Relaxed structures from a DFT study of the I2 stacking fault on (0001) in a random wurtzite Al0.917Sc0.083N alloy

They can include metastable forms and reference structures, such as a clean host or a free molecule. Learned potentials proposed many of the starting structures, and made any amorphous part.

The alloy (Al66N72Sc6), relaxed in r2SCAN:
144
Lattice="9.437 -5.4484 0 0 10.8969 0 0 1.8161 15.0777" pbc="T T T"
Al 4.696 0.908 0.239
Sc 6.292 3.647 0.192
Al 7.919 -4.527 0.299
Al 6.319 -1.831 0.273
Al 1.582 0.908 0.26
Al 7.873 0.87 0.304
Al 0.009 3.622 0.261
Al 3.093 3.644 0.27
Al 1.557 6.35 0.275
Al 4.669 6.375 0.28
Al 0.04 9.094 0.269
Al 3.111 9.064 0.256
N 6.409 -1.894 2.139
N 4.7 1.063 2.11
N 3.013 9.006 2.134
N 1.585 0.904 2.162
N 0.037 3.607 2.159
N 9.419 3.639 2.173
N 3.132 3.661 2.171
N 1.557 6.333 2.179
N 7.903 6.336 2.194
N 4.702 6.362 2.182
N 7.858 0.901 2.257
N 6.292 3.688 2.256
Sc 4.716 -0.901 2.729
Al 7.909 -0.978 2.759
Al 0.022 1.805 2.779
Al 3.125 1.863 2.764
Al 6.253 1.88 2.766
Al 1.567 4.532 2.77
Al 7.875 4.547 2.798
Al 4.695 4.561 2.796
Al 3.122 7.242 2.772
Al 6.316 7.224 2.756
Al 0.031 7.289 2.776
Al 1.546 9.991 2.769
N 7.868 -1.097 4.633
N 6.136 1.907 4.638
N 0.022 1.783 4.679
N 3.116 1.836 4.666
N 1.563 4.524 4.666
N 7.868 4.54 4.689
N 4.684 4.57 4.696
N 6.289 7.226 4.67
N 0.135 7.35 4.682
N 3.181 7.278 4.672
N 1.608 10.017 4.668
N 4.731 -0.898 4.804
Sc 7.828 0.883 5.169
Al 1.635 6.338 5.239
Al 6.29 -1.88 5.302
Al 1.587 0.912 5.281
Al 4.665 0.946 5.297
Al 0.016 3.582 5.278
Al 3.138 3.637 5.286
Al 6.26 3.676 5.269
Al 4.724 6.361 5.284
Al 7.876 6.352 5.267
Al 0.036 9.149 5.269
Al 3.142 9.078 5.299
N 1.687 6.255 7.106
N 6.278 -1.856 7.207
N 9.433 -1.827 7.184
N 7.723 0.829 7.222
N 1.602 0.927 7.184
N 4.688 0.946 7.182
N 3.163 3.623 7.192
N 6.297 3.654 7.182
N 4.746 6.359 7.196
N 7.883 6.371 7.162
N 3.14 9.068 7.202
N 0.015 9.236 7.152
Al 4.72 -0.87 7.733
Al 3.148 7.231 7.746
Sc 0.009 7.262 7.748
Al 7.837 -0.955 7.805
Al 0.021 1.804 7.768
Al 3.146 1.833 7.8
Al 6.244 1.842 7.791
Al 1.585 4.501 7.776
Al 4.722 4.549 7.791
Al 7.862 4.579 7.781
Al 6.328 7.235 7.772
Al 1.6 10.026 7.796
N 4.729 -0.749 9.645
N 2.989 7.182 9.637
N 7.851 -0.926 9.723
N 0.05 1.785 9.673
N 3.145 1.846 9.712
N 6.286 1.882 9.699
N 1.536 4.512 9.695
N 7.883 4.532 9.709
N 4.714 4.56 9.718
N 6.423 7.183 9.675
N 1.597 9.981 9.713
N 9.402 1.802 9.826
Sc 4.691 8.168 10.227
Al 7.938 -2.761 10.28
Al 3.151 0.042 10.315
Al 9.42 -0.021 10.344
Al 6.302 0.08 10.287
Al 1.574 2.715 10.311
Al 4.709 2.746 10.322
Al 7.855 2.739 10.34
Al 3.094 5.416 10.297
Al 6.318 5.422 10.336
Al 1.533 8.162 10.342
Al 0.024 10.882 10.305
N 8.009 -2.796 12.166
N 3.157 0.002 12.239
N 6.293 0.156 12.198
N 1.597 2.712 12.225
N 4.701 2.745 12.238
N 7.872 2.752 12.245
N 3.102 5.428 12.209
N 0.037 10.867 12.217
N 9.427 -0.017 12.255
N 6.29 5.451 12.296
N 4.592 8.12 12.272
N 1.547 8.17 12.254
Sc 6.317 -1.817 12.819
Al 1.583 0.907 12.833
Al 7.881 0.95 12.847
Al 0.046 3.616 12.842
Al 3.134 3.636 12.832
Al 6.293 3.598 12.839
Al 4.644 6.336 12.835
Al 7.937 6.345 12.816
Al 1.555 6.355 12.844
Al 4.709 0.942 12.855
Al 9.432 3.633 12.859
Al 3.093 9.082 12.86
N 1.591 0.919 14.731
N 6.303 3.477 14.715
N 0.024 3.644 14.745
N 3.135 3.647 14.731
N 1.542 6.365 14.743
N 4.568 6.422 14.711
N 8.011 6.435 14.695
N 4.709 0.882 14.792
N 7.882 0.892 14.755
N 9.422 3.635 14.775
N 3.108 9.091 14.754
N 6.3 -1.845 14.865

The alloy (Al66N72Sc6), relaxed in r2SCAN:
144
Lattice="9.437 -5.4484 0 0 10.8969 0 1.5728 -0.9081 15.0781" pbc="T T T"
Al 4.698 0.909 0.236
Sc 6.293 3.645 0.188
Al 7.921 -4.525 0.299
Al 6.32 -1.834 0.273
Al 9.447 -1.827 0.263
Al 1.582 0.912 0.258
Al 7.875 0.868 0.303
Al 3.09 3.643 0.273
Al 1.557 6.349 0.273
Al 4.665 6.375 0.281
Al 0.042 9.094 0.27
Al 3.112 9.062 0.254
N 6.41 -1.894 2.139
N 4.7 1.066 2.105
N 3.012 9.003 2.131
N 7.903 -4.559 2.194
N 9.475 -1.841 2.16
N 1.581 0.908 2.161
N 9.418 3.638 2.176
N 3.128 3.661 2.177
N 1.558 6.333 2.174
N 4.701 6.362 2.183
N 7.858 0.904 2.256
N 6.292 3.687 2.256
Sc 4.714 -0.899 2.72
Al 9.456 -3.642 2.782
Al 7.91 -0.974 2.756
Al 9.471 1.837 2.775
Al 3.125 1.859 2.764
Al 6.251 1.879 2.768
Al 1.564 4.537 2.774
Al 7.873 4.549 2.799
Al 4.695 4.561 2.795
Al 3.12 7.241 2.773
Al 6.316 7.225 2.756
Al 1.548 9.992 2.764
N 7.872 -1.088 4.628
N 6.13 1.903 4.642
N 9.45 -3.663 4.684
N 1.612 -0.877 4.66
N 3.114 1.824 4.666
N 9.582 1.896 4.681
N 1.559 4.534 4.671
N 7.865 4.543 4.694
N 4.68 4.567 4.698
N 6.289 7.232 4.67
N 3.184 7.277 4.671
N 4.727 -0.895 4.789
Sc 7.832 0.892 5.169
Al 9.48 3.697 5.249
Al 7.866 -4.54 5.28
Al 6.29 -1.865 5.284
Al 9.45 -1.862 5.28
Al 1.577 0.911 5.282
Al 4.664 0.937 5.311
Al 3.126 3.627 5.267
Al 6.257 3.67 5.27
Al 1.647 6.345 5.264
Al 4.726 6.362 5.283
Al 3.147 9.078 5.294
N 9.468 3.783 7.117
N 1.72 6.274 7.148
N 7.856 -4.517 7.188
N 6.286 -1.819 7.175
N 9.429 -1.817 7.186
N 1.574 0.927 7.187
N 4.684 0.927 7.211
N 7.738 0.856 7.222
N 3.13 3.596 7.157
N 6.29 3.645 7.187
N 4.756 6.35 7.193
N 3.15 9.067 7.192
Al 4.676 4.518 7.738
Al 7.884 4.56 7.745
Al 6.3 -3.6 7.768
Al 9.432 -3.632 7.785
Al 1.608 -0.878 7.773
Al 4.722 -0.9 7.766
Al 7.842 -0.928 7.793
Al 3.125 1.817 7.797
Al 6.245 1.832 7.812
Sc 9.461 1.829 7.761
Al 1.587 4.502 7.778
Al 3.2 7.252 7.793
N 4.556 4.451 9.631
N 9.423 -3.64 9.705
N 6.302 -3.486 9.668
N 1.628 -0.934 9.677
N 4.726 -0.882 9.692
N 7.872 -0.867 9.7
N 3.107 1.791 9.708
N 6.282 1.842 9.737
N 1.535 4.523 9.698
N 7.993 4.46 9.656
N 3.17 7.255 9.711
N 9.464 1.809 9.846
Sc 6.255 5.429 10.231
Al 9.509 -5.479 10.268
Al 4.723 -2.681 10.314
Al 7.876 -2.658 10.3
Al 3.159 -0.008 10.308
Al 6.291 0.015 10.312
Al 9.44 -0.007 10.343
Al 1.554 2.714 10.317
Al 4.663 2.694 10.308
Al 3.091 5.431 10.306
Al 1.613 8.168 10.341
Al 7.885 2.707 10.367
N 9.58 -5.517 12.157
N 4.729 -2.721 12.239
N 7.867 -2.58 12.208
N 3.176 -0.011 12.223
N 6.28 0.017 12.233
N 9.456 0.005 12.247
N 1.561 2.717 12.232
N 4.673 2.705 12.216
N 3.107 5.44 12.228
N 1.624 8.152 12.244
N 7.858 2.734 12.322
N 6.158 5.389 12.275
Sc 7.884 -4.552 12.822
Al 3.165 -1.81 12.845
Al 1.621 0.897 12.828
Al 4.713 0.912 12.831
Al 7.874 0.868 12.835
Al 3.124 3.631 12.838
Al 6.21 3.611 12.849
Al 9.514 3.625 12.823
Al 4.656 6.355 12.849
Al 6.283 -1.786 12.856
Al 9.455 -1.785 12.854
Al 1.568 6.356 12.859
N 3.167 -1.801 14.739
N 7.88 0.749 14.711
N 1.597 0.922 14.735
N 4.71 0.923 14.73
N 3.113 3.64 14.739
N 6.137 3.698 14.723
N 9.585 3.714 14.7
N 4.677 6.365 14.745
N 6.283 -1.844 14.793
N 9.457 -1.837 14.759
N 1.559 6.359 14.774
N 7.871 6.325 14.868

The alloy (Al66N72Sc6), relaxed in r2SCAN:
144
Lattice="9.437 -5.4484 0 0 10.8969 0 -1.5728 -0.9081 15.0761" pbc="T T T"
Al 4.699 0.91 0.237
Sc 6.291 3.644 0.194
Al 7.918 -4.524 0.298
Al 6.322 -1.832 0.271
Al 1.581 0.911 0.259
Al 7.876 0.869 0.303
Al 0.01 3.621 0.265
Al 3.093 3.641 0.275
Al 1.556 6.348 0.277
Al 4.667 6.374 0.28
Al 0.038 9.093 0.271
Al 3.111 9.062 0.255
N 3.012 -1.891 2.134
N 6.411 -1.895 2.135
N 4.7 1.068 2.106
N 7.902 -4.559 2.191
N 1.584 0.909 2.161
N 0.037 3.608 2.164
N 3.13 3.661 2.178
N 1.557 6.332 2.181
N 4.702 6.361 2.182
N -0.018 9.085 2.176
N 7.86 0.902 2.255
N 6.293 3.686 2.26
Sc 4.718 -0.899 2.719
Al 6.315 -3.673 2.755
Al 7.907 -0.975 2.757
Al 1.546 -0.902 2.764
Al 0.019 1.803 2.78
Al 3.126 1.862 2.769
Al 6.253 1.876 2.767
Al 1.567 4.535 2.779
Al 7.875 4.55 2.797
Al 4.696 4.561 2.797
Al 3.121 7.243 2.774
Al 0.033 7.287 2.781
N 7.862 -1.094 4.627
N 6.135 1.896 4.637
N 6.285 -3.669 4.667
N 1.606 -0.87 4.66
N 0.013 1.779 4.679
N 3.115 1.833 4.674
N 1.563 4.53 4.681
N 7.869 4.544 4.688
N 4.686 4.566 4.698
N 0.142 7.346 4.692
N 3.183 7.282 4.674
N 4.731 -0.894 4.791
Sc 7.831 0.882 5.175
Al 7.864 -4.542 5.277
Al 6.285 -1.877 5.297
Al 3.141 -1.805 5.284
Al 1.579 0.918 5.288
Al 4.666 0.94 5.309
Al 0.004 3.578 5.266
Al 3.139 3.634 5.286
Al 6.267 3.664 5.256
Al 1.649 6.347 5.262
Al 4.724 6.36 5.284
Al 0.041 9.152 5.26
N 1.724 6.273 7.148
N 0.026 9.24 7.136
N 7.85 -4.521 7.181
N 6.27 -1.851 7.198
N 3.135 -1.795 7.175
N 7.74 0.826 7.23
N 1.583 0.948 7.196
N 4.687 0.934 7.205
N -0.027 3.614 7.158
N 3.162 3.621 7.193
N 6.318 3.623 7.159
N 4.743 6.349 7.194
Al 1.556 4.484 7.739
Sc 0.024 7.271 7.749
Al 6.289 -3.642 7.798
Al 7.83 -0.961 7.802
Al 1.595 -0.854 7.79
Al 4.716 -0.889 7.757
Al -0.014 1.81 7.781
Al 3.143 1.833 7.812
Al 6.254 1.821 7.807
Al 4.754 4.52 7.753
Al 7.87 4.568 7.757
Al 3.194 7.298 7.758
N 1.412 4.446 9.633
N 6.279 -3.641 9.715
N 1.582 -0.879 9.706
N 4.727 -0.851 9.675
N 7.83 -0.937 9.715
N -0.036 1.783 9.696
N 3.143 1.837 9.732
N 6.305 1.816 9.728
N 4.845 4.466 9.662
N 7.911 4.511 9.668
N 3.16 7.422 9.661
N 0.029 7.252 9.829
Sc 3.108 5.437 10.224
Al 7.85 -2.743 10.323
Al 4.734 -2.642 10.29
Al 0.005 -0.013 10.305
Al 3.151 0.017 10.315
Al 6.296 0.008 10.308
Al 1.52 2.686 10.303
Al 4.743 2.707 10.343
Al 7.881 2.716 10.335
Al -0.052 5.416 10.337
Al 6.361 5.418 10.272
Al 1.587 8.22 10.345
N 7.856 -2.735 12.237
N 4.724 -2.567 12.199
N 0.026 -0.014 12.221
N 3.137 0.018 12.233
N 6.311 0.021 12.22
N 1.529 2.7 12.212
N 7.894 2.703 12.241
N 6.432 5.382 12.161
N 4.717 2.732 12.301
N -0.037 5.428 12.253
N 3.013 5.392 12.27
N 1.593 8.18 12.263
Al 7.91 -4.553 12.831
Al 6.313 -1.775 12.841
Al 1.566 0.908 12.829
Al 4.73 0.872 12.827
Al -0.018 3.623 12.848
Al 3.068 3.61 12.838
Al 6.359 3.628 12.825
Sc 4.737 6.356 12.814
Al 0.011 9.082 12.842
Al 3.143 -1.78 12.864
Al 7.859 0.907 12.857
Al 1.512 6.353 12.857
N 7.887 -4.527 14.737
N 4.736 0.75 14.705
N 1.564 0.921 14.727
N -0.031 3.636 14.746
N 2.993 3.696 14.715
N 6.434 3.713 14.701
N 0.016 9.093 14.737
N 3.139 -1.841 14.798
N 6.313 -1.833 14.751
N 7.849 0.909 14.773
N 1.531 6.364 14.751
N 4.725 6.327 14.861

The alloy (Al66N72Sc6), relaxed in r2SCAN:
144
Lattice="9.437 -5.4484 0 0 10.8969 0 1.5728 0.9081 15.0808" pbc="T T T"
Al 4.703 0.911 0.238
Sc 6.298 3.643 0.248
Al 7.913 -4.523 0.294
Al 6.317 -1.838 0.278
Al 9.446 -1.827 0.271
Al 1.583 0.914 0.259
Al 7.873 0.868 0.301
Al 3.108 3.649 0.27
Al 1.563 6.351 0.28
Al 4.672 6.373 0.291
Al 0.035 9.096 0.269
Al 3.107 9.061 0.26
N 6.41 -1.896 2.145
N 4.704 1.068 2.108
N 3.009 9.004 2.137
N 9.475 -1.84 2.166
N 1.585 0.909 2.163
N 9.415 3.641 2.174
N 3.14 3.665 2.178
N 1.562 6.335 2.183
N 7.901 6.34 2.196
N 4.704 6.362 2.192
N 7.859 0.902 2.256
N 6.293 3.688 2.298
Sc 4.714 -0.899 2.722
Al 9.457 -3.641 2.783
Al 7.91 -0.976 2.762
Al 9.47 1.841 2.775
Al 3.129 1.862 2.765
Al 6.254 1.871 2.781
Al 1.569 4.535 2.773
Al 4.694 4.567 2.818
Al 7.88 4.554 2.811
Al 3.124 7.243 2.783
Al 6.316 7.224 2.769
Al 1.544 9.994 2.767
N 7.871 -1.094 4.636
N 6.134 1.893 4.648
N 9.454 -3.661 4.684
N 3.118 1.828 4.669
N 9.578 1.902 4.681
N 1.565 4.529 4.671
N 7.87 4.546 4.699
N 4.684 4.574 4.72
N 6.286 7.227 4.689
N 3.189 7.279 4.685
N 1.604 10.023 4.663
N 4.728 -0.899 4.793
Sc 7.836 0.884 5.177
Al 1.642 6.345 5.25
Al 6.289 -1.869 5.298
Al 9.456 -1.862 5.285
Al 1.581 0.915 5.284
Al 4.664 0.933 5.312
Al 3.134 3.629 5.281
Al 6.266 3.663 5.266
Al 9.476 3.7 5.267
Al 4.725 6.363 5.319
Al 7.875 6.357 5.283
Al 3.138 9.087 5.294
N 9.449 3.789 7.142
N 1.707 6.273 7.119
N 6.281 -1.832 7.195
N 9.445 -1.814 7.195
N 7.741 0.83 7.225
N 1.584 0.938 7.187
N 4.684 0.917 7.206
N 3.157 3.602 7.175
N 6.307 3.618 7.17
N 7.875 6.379 7.181
N 3.122 9.09 7.187
N 4.749 6.354 7.262
Al 9.448 -3.627 7.788
Al 4.705 -0.906 7.762
Al 7.846 -0.947 7.807
Al 3.139 1.817 7.803
Al 6.248 1.805 7.805
Sc 9.455 1.823 7.754
Al 1.612 4.516 7.772
Al 4.727 4.491 7.761
Al 7.856 4.569 7.764
Al 3.147 7.28 7.767
Al 6.336 7.282 7.785
Al 1.577 10.041 7.794
N 4.73 4.374 9.641
N 2.999 7.352 9.645
N 9.461 -3.622 9.693
N 4.692 -0.907 9.671
N 7.881 -0.913 9.711
N 3.134 1.798 9.701
N 6.287 1.778 9.709
N 7.859 4.519 9.667
N 1.603 4.558 9.675
N 6.435 7.342 9.667
N 1.538 10.019 9.698
N 9.406 1.815 9.818
Sc 4.713 6.354 10.204
Al 6.279 -1.773 10.273
Al 9.475 -1.799 10.267
Al 1.572 0.92 10.293
Al 4.705 0.901 10.296
Al 7.847 0.883 10.317
Al 3.146 3.6 10.29
Al 6.309 3.58 10.287
Al 9.427 3.639 10.32
Al 7.908 6.328 10.261
Al 1.546 6.365 10.327
Al 3.1 9.119 10.287
N 6.153 -1.746 12.176
N 9.565 -1.748 12.168
N 1.584 0.929 12.196
N 4.702 0.925 12.218
N 7.849 0.866 12.23
N 3.174 3.647 12.206
N 6.299 3.602 12.211
N 9.44 3.618 12.235
N 7.87 6.203 12.164
N 1.59 6.373 12.238
N 3.104 9.098 12.212
N 4.702 6.367 12.28
Sc 7.86 -2.732 12.787
Al 3.138 0.013 12.817
Al 6.253 0.016 12.843
Al 9.463 0.019 12.83
Al 1.618 2.74 12.815
Al 4.72 2.73 12.814
Al 7.873 2.68 12.806
Al 6.261 5.419 12.806
Al 9.48 5.433 12.801
Al 3.142 5.451 12.845
Al 1.565 8.175 12.843
Al 4.661 8.188 12.828
N 3.16 0.013 14.727
N 7.881 2.582 14.702
N 1.596 2.739 14.733
N 4.714 2.74 14.725
N 6.172 5.513 14.705
N 9.568 5.524 14.693
N 4.687 8.181 14.74
N 6.279 -0.027 14.794
N 9.452 -0.022 14.751
N 3.117 5.452 14.753
N 1.563 8.173 14.772
N 7.865 8.144 14.855

The alloy (Al66N72Sc6), relaxed in r2SCAN:
144
Lattice="9.437 -5.4484 0 0 10.8969 0 -1.5728 0.9081 15.0777" pbc="T T T"
Al 4.703 0.912 0.237
Sc 6.293 3.65 0.236
Al 7.918 -4.528 0.296
Al 6.317 -1.837 0.286
Al 1.582 0.912 0.264
Al 7.872 0.871 0.302
Al 0.009 3.623 0.265
Al 3.098 3.647 0.275
Al 1.563 6.349 0.278
Al 4.669 6.37 0.298
Al 0.042 9.091 0.278
Al 3.112 9.057 0.256
N 4.704 1.066 2.106
N 3.011 9 2.135
N 7.902 -4.558 2.197
N 6.408 -1.895 2.152
N 1.584 0.908 2.166
N 0.038 3.609 2.161
N 3.136 3.663 2.182
N 1.563 6.335 2.183
N 4.701 6.36 2.198
N -0.019 9.087 2.181
N 7.858 0.903 2.259
N 6.291 3.689 2.289
Sc 4.713 -0.898 2.727
Al 7.91 -0.976 2.761
Al 0.02 1.807 2.782
Al 3.129 1.861 2.766
Al 6.252 1.874 2.779
Al 1.568 4.535 2.775
Al 4.693 4.565 2.819
Al 7.879 4.553 2.809
Al 3.124 7.242 2.788
Al 6.315 7.223 2.769
Al 0.035 7.288 2.778
Al 1.546 9.992 2.769
N 7.873 -1.095 4.634
N 6.13 1.895 4.647
N 1.605 -0.875 4.666
N 0.017 1.787 4.682
N 3.119 1.826 4.669
N 1.565 4.53 4.671
N 7.868 4.546 4.696
N 4.684 4.572 4.723
N 6.285 7.226 4.69
N 3.188 7.279 4.691
N 0.143 7.35 4.685
N 4.727 -0.9 4.797
Sc 7.834 0.886 5.168
Al 7.876 -4.54 5.282
Al 6.29 -1.869 5.297
Al 3.139 -1.81 5.3
Al 1.581 0.916 5.281
Al 4.664 0.932 5.317
Al 0.02 3.586 5.283
Al 3.132 3.626 5.282
Al 6.268 3.664 5.268
Al 1.642 6.342 5.256
Al 4.725 6.362 5.322
Al 0.035 9.151 5.266
N 1.707 6.269 7.128
N 0.003 9.245 7.142
N 7.876 -4.513 7.18
N 6.287 -1.83 7.192
N 7.739 0.838 7.212
N 1.583 0.94 7.181
N 4.685 0.912 7.214
N 0.01 3.636 7.188
N 3.151 3.595 7.176
N 6.31 3.62 7.173
N 3.123 9.09 7.197
N 4.749 6.35 7.267
Sc 0.014 7.279 7.743
Al 6.337 -3.613 7.783
Al 4.715 -0.914 7.772
Al 7.855 -0.937 7.794
Al 1.569 -0.85 7.787
Al 0.014 1.825 7.786
Al 3.136 1.811 7.807
Al 6.249 1.806 7.806
Al 1.608 4.51 7.781
Al 4.723 4.479 7.754
Al 7.852 4.582 7.776
Al 3.148 7.277 7.771
N 4.719 4.346 9.629
N 6.43 -3.55 9.661
N 1.524 -0.868 9.683
N 4.716 -0.93 9.689
N 7.907 -0.883 9.687
N 0.032 1.836 9.689
N 3.132 1.778 9.707
N 6.287 1.778 9.71
N 1.594 4.547 9.691
N 7.845 4.553 9.689
N 3.006 7.345 9.652
N -0.03 7.288 9.804
Sc 4.72 6.318 10.18
Al 7.912 -4.519 10.281
Al 3.082 -1.769 10.262
Al 6.345 -1.772 10.27
Al 1.564 0.916 10.308
Al 4.71 0.88 10.291
Al 7.857 0.907 10.318
Al 0.02 3.645 10.287
Al 3.137 3.578 10.293
Al 6.304 3.58 10.29
Al 1.537 6.366 10.309
Al -0.024 9.108 10.321
N 7.885 -4.522 12.188
N 6.414 -1.746 12.171
N 1.559 0.929 12.226
N 4.711 0.871 12.206
N 7.867 0.925 12.236
N 3.144 3.6 12.214
N 6.301 3.603 12.212
N 0.03 3.651 12.203
N 1.559 6.361 12.208
N -0.04 9.105 12.234
N 3.009 9.15 12.168
N 4.719 6.196 12.256
Al 7.911 -2.708 12.807
Al -0.002 0.016 12.827
Al 3.113 0.017 12.833
Al 6.314 0.021 12.83
Al 1.569 2.732 12.821
Al 4.727 2.682 12.794
Al 7.858 2.722 12.845
Al 3.096 5.415 12.814
Al 6.349 5.421 12.803
Al -0.007 5.456 12.824
Al 1.519 8.18 12.813
Sc 4.713 8.17 12.811
N 7.888 -2.71 14.728
N 0.018 0.013 14.733
N 4.736 2.586 14.693
N 1.565 2.74 14.729
N -0.029 5.455 14.737
N 3.004 5.514 14.707
N 6.436 5.516 14.698
N 1.545 8.174 14.727
N 3.138 -0.027 14.786
N 6.302 -0.02 14.751
N 7.855 2.723 14.773
N 4.72 8.143 14.873

The alloy (Al66N72Sc6), relaxed in r2SCAN:
144
Lattice="9.437 -5.4484 0 0 10.8969 0 0 -1.8161 15.0792" pbc="T T T"
Al 4.699 0.916 0.248
Sc 6.288 3.65 0.24
Al 7.919 -4.528 0.302
Al 6.318 -1.837 0.28
Al 1.584 0.913 0.264
Al 7.867 0.871 0.302
Al 0.01 3.626 0.264
Al 3.103 3.654 0.263
Al 1.555 6.35 0.285
Al 4.671 6.372 0.295
Al 0.033 9.095 0.27
Al 3.107 9.056 0.258
N 3.008 -1.897 2.137
N 6.411 -1.897 2.147
N 4.702 1.071 2.115
N 7.903 -4.56 2.201
N 1.585 0.908 2.166
N 0.039 3.611 2.16
N 9.414 3.64 2.175
N 3.139 3.668 2.172
N 1.558 6.334 2.187
N 4.702 6.359 2.196
N 7.855 0.903 2.259
N 6.29 3.69 2.293
Sc 4.713 -0.9 2.717
Al 6.316 -3.674 2.768
Al 7.91 -0.976 2.76
Al 1.544 -0.905 2.768
Al 0.022 1.808 2.782
Al 3.128 1.865 2.766
Al 6.252 1.875 2.783
Al 1.569 4.535 2.774
Al 4.693 4.566 2.822
Al 7.879 4.552 2.813
Al 3.122 7.241 2.785
Al 0.031 7.29 2.778
N 7.872 -1.097 4.632
N 6.285 -3.672 4.688
N 1.604 -0.875 4.664
N 0.018 1.788 4.683
N 3.118 1.831 4.669
N 6.133 1.896 4.652
N 1.566 4.528 4.67
N 7.87 4.545 4.701
N 4.684 4.572 4.725
N 3.188 7.279 4.687
N 0.141 7.352 4.684
N 4.729 -0.901 4.788
Sc 7.836 0.882 5.169
Al 7.876 -4.539 5.281
Al 6.29 -1.87 5.295
Al 3.14 -1.809 5.294
Al 1.583 0.915 5.281
Al 4.663 0.93 5.31
Al 0.019 3.587 5.283
Al 3.132 3.629 5.287
Al 6.267 3.665 5.273
Al 1.64 6.343 5.251
Al 4.724 6.363 5.321
Al 0.038 9.151 5.272
N 1.703 6.269 7.12
N 7.879 -4.514 7.179
N 3.126 -1.807 7.189
N 6.285 -1.836 7.192
N 7.744 0.826 7.214
N 1.589 0.937 7.18
N 4.684 0.907 7.204
N 0.007 3.637 7.188
N 3.153 3.601 7.183
N 6.309 3.621 7.18
N 0.01 9.243 7.151
N 4.745 6.354 7.265
Sc 0.014 7.273 7.748
Al 6.336 -3.619 7.783
Al 1.583 -0.853 7.793
Al 4.715 -0.916 7.77
Al 7.847 -0.948 7.806
Al 0.021 1.826 7.778
Al 3.142 1.812 7.803
Al 6.25 1.796 7.79
Al 1.602 4.514 7.78
Al 4.724 4.492 7.765
Al 7.856 4.582 7.777
Al 3.139 7.28 7.764
N 4.723 4.377 9.647
N 2.977 7.353 9.639
N 6.432 -3.568 9.661
N 1.553 -0.87 9.696
N 4.716 -0.931 9.688
N 7.882 -0.909 9.709
N 0.052 1.84 9.674
N 3.146 1.79 9.701
N 6.287 1.761 9.682
N 1.581 4.555 9.689
N 7.854 4.551 9.692
N 9.395 1.831 9.811
Sc 4.69 6.365 10.194
Al 7.94 -4.513 10.268
Al 3.109 -1.78 10.289
Al 6.313 -1.805 10.293
Al 1.582 0.922 10.301
Al 4.716 0.883 10.288
Al 7.847 0.888 10.315
Al 0.015 3.641 10.293
Al 3.131 3.596 10.28
Al 6.305 3.555 10.257
Al 9.432 3.66 10.307
Al 1.524 6.366 10.327
N 8 -4.47 12.168
N 3.132 -1.796 12.215
N 6.284 -1.847 12.209
N 1.602 0.928 12.213
N 4.717 0.876 12.21
N 7.857 0.874 12.235
N 6.296 3.473 12.16
N 3.128 3.64 12.187
N 0.014 3.656 12.213
N 1.539 6.361 12.239
N 0.014 9.11 12.207
N 4.594 6.416 12.271
Al 7.894 -2.7 12.817
Al 0.051 0.02 12.823
Al 3.144 0.008 12.819
Al 6.29 -0.041 12.808
Al 9.424 -0.002 12.847
Al 1.57 2.736 12.82
Al 4.679 2.698 12.78
Al 7.909 2.698 12.792
Al 3.09 5.443 12.84
Sc 6.31 5.427 12.813
Al 1.569 8.184 12.819
Al 4.688 -2.699 12.853
N 7.878 -2.742 14.742
N 6.301 -0.138 14.704
N 0.024 0.016 14.739
N 3.139 0.018 14.729
N 1.544 2.736 14.733
N 4.586 2.798 14.68
N 7.994 2.797 14.689
N 3.107 5.443 14.748
N 1.588 8.185 14.728
N 4.707 -2.742 14.805
N 9.421 -0.001 14.775
N 6.298 5.415 14.875
